Relaxed structures: Im-3m W(110) on Cmcm InVO4(001)

7 cells of W(110) on 2 of InVO4(001), with [1-13] along [110]; the film is strained by +2.1% and −3.6% in the plane and +0.8% along its normal. The learned potential PET-MAD placed the film on the substrate, for up to three pairs of terminations. DFT then relaxed up to 6 Å on each side of the interface, with the rest of the substrate held and the rest of the film rigid, and the same atoms of each slab alone.

The interface (In12O48V12W42), relaxed in r2SCAN+rVV10:
114
Lattice="-1.8725 4.7537 0 -8.346 -4.7537 0 0 0 46.08" pbc="T T F"
O -8.134 0.959 6.535
O -1.652 1.271 6.711
In -8.171 -4.292 6.969
V -5.916 -3.014 8.131
O -5.584 -1.381 8.166
V -2.454 1.816 8.178
O -2.261 3.628 8.203
O -4.029 1.294 8.282
O -7.527 -3.289 8.78
O -6.758 0.972 9.171
O -1.744 1.192 9.536
In -5.029 -0.009 9.732
In -0.038 0.014 10.068
O -3.343 -1.169 10.212
O -8.501 -1.135 10.279
O -6.041 -1.007 11.528
O -4.535 1.255 11.532
V -7.67 -1.688 11.599
V -4.485 3.012 11.587
O -2.833 3.674 11.623
O -7.726 -3.468 11.664
O -8.471 -1.19 12.963
O -3.362 -1.19 12.963
In -5.109 0 13.247
In 0 0 13.247
O -6.856 1.19 13.531
O -1.747 1.19 13.531
O -7.407 -3.7 14.902
V -5.767 -3.031 14.902
O -5.745 -1.26 14.902
O -4.17 1.054 14.902
V -2.53 1.723 14.902
O -2.509 3.494 14.902
O -6.856 1.19 16.274
O -1.747 1.19 16.274
In -5.109 0 16.558
In 0 0 16.558
O -8.471 -1.19 16.841
O -3.362 -1.19 16.841
O -7.71 -3.494 18.213
V -7.688 -1.723 18.213
O -6.048 -1.054 18.213
O -4.473 1.26 18.213
V -4.452 3.031 18.213
O -2.812 3.7 18.213
O -8.471 -1.19 19.584
O -3.362 -1.19 19.584
In -5.109 0 19.868
In 0 0 19.868
O -6.856 1.19 20.152
O -1.747 1.19 20.152
O -7.417 -3.695 21.517
V -5.787 -3.023 21.501
O -5.705 -1.245 21.538
O -4.156 1.041 21.55
V -2.5 1.717 21.533
O -2.44 3.48 21.519
O -1.704 1.13 22.859
O -6.915 1.171 22.863
In -10.172 -0.001 23.218
In -5.148 0.047 23.168
O -8.61 -1.252 23.85
O -2.865 3.301 24.385
O -3.529 -0.506 24.507
O -6.131 -1.095 24.726
O -7.603 -3.523 24.806
O -4.999 1.562 24.772
V -7.668 -1.871 25.052
V -4.305 3.085 25.147
In -4.962 -0.08 26.238
O -8.051 -1.548 26.865
O -3.958 3.118 26.953
W -6.338 -1.977 28.319
W -8.629 0.035 28.323
W -9.057 -2.683 28.391
W -3.724 -1.286 28.395
W -1.049 -0.522 28.406
W -3.365 1.489 28.388
W -6.065 0.81 28.552
W -7.903 -3.623 30.579
W -5.281 -2.945 30.641
W -7.54 -0.921 30.578
W -4.87 -0.248 30.626
W -2.211 0.432 30.597
W -4.463 2.48 30.62
W -1.823 3.152 30.572
W -9.041 -2.616 32.849
W -8.656 0.1 32.848
W -6.395 -1.933 32.861
W -3.736 -1.261 32.858
W -1.078 -0.577 32.851
W -6 0.779 32.865
W -3.341 1.457 32.86
W -7.91 -3.634 35.102
W -5.258 -2.955 35.102
W -7.52 -0.918 35.102
W -4.868 -0.238 35.102
W -2.216 0.441 35.102
W -4.478 2.478 35.102
W -1.827 3.157 35.102
W -9.039 -2.616 37.343
W -6.387 -1.937 37.343
W -3.735 -1.258 37.343
W -1.083 -0.579 37.343
W -8.649 0.1 37.343
W -5.997 0.779 37.343
W -3.345 1.459 37.343
W -7.906 -3.637 39.519
W -5.254 -2.958 39.519
W -7.516 -0.92 39.519
W -4.864 -0.241 39.519
W -2.212 0.438 39.519
W -4.474 2.475 39.519
W -1.822 3.154 39.519

The strained slab of Im-3m W(110) alone (W42), relaxed in r2SCAN+rVV10:
42
Lattice="-1.8725 4.7537 0 -8.346 -4.7537 0 0 0 25.6" pbc="T T F"
W -9.043 -2.612 7.25
W -6.391 -1.933 7.25
W -8.653 0.104 7.25
W -6.001 0.783 7.25
W -3.739 -1.254 7.25
W -1.087 -0.575 7.25
W -3.349 1.463 7.25
W -7.913 -3.63 9.423
W -5.261 -2.951 9.423
W -7.523 -0.914 9.423
W -4.871 -0.235 9.423
W -2.219 0.444 9.423
W -4.481 2.482 9.423
W -1.829 3.161 9.423
W -9.045 -2.611 11.684
W -6.393 -1.932 11.684
W -3.74 -1.253 11.684
W -1.088 -0.574 11.684
W -8.655 0.105 11.684
W -6.003 0.784 11.684
W -3.351 1.463 11.684
W -7.914 -3.63 13.93
W -5.262 -2.951 13.93
W -7.524 -0.914 13.93
W -4.872 -0.235 13.93
W -2.22 0.445 13.93
W -4.482 2.482 13.93
W -1.83 3.161 13.93
W -9.043 -2.612 16.171
W -6.391 -1.933 16.171
W -3.739 -1.254 16.171
W -1.087 -0.575 16.171
W -8.653 0.104 16.171
W -6.001 0.784 16.171
W -3.349 1.463 16.171
W -7.91 -3.633 18.347
W -5.258 -2.954 18.347
W -7.52 -0.916 18.347
W -4.868 -0.237 18.347
W -2.216 0.442 18.347
W -4.478 2.479 18.347
W -1.826 3.158 18.347
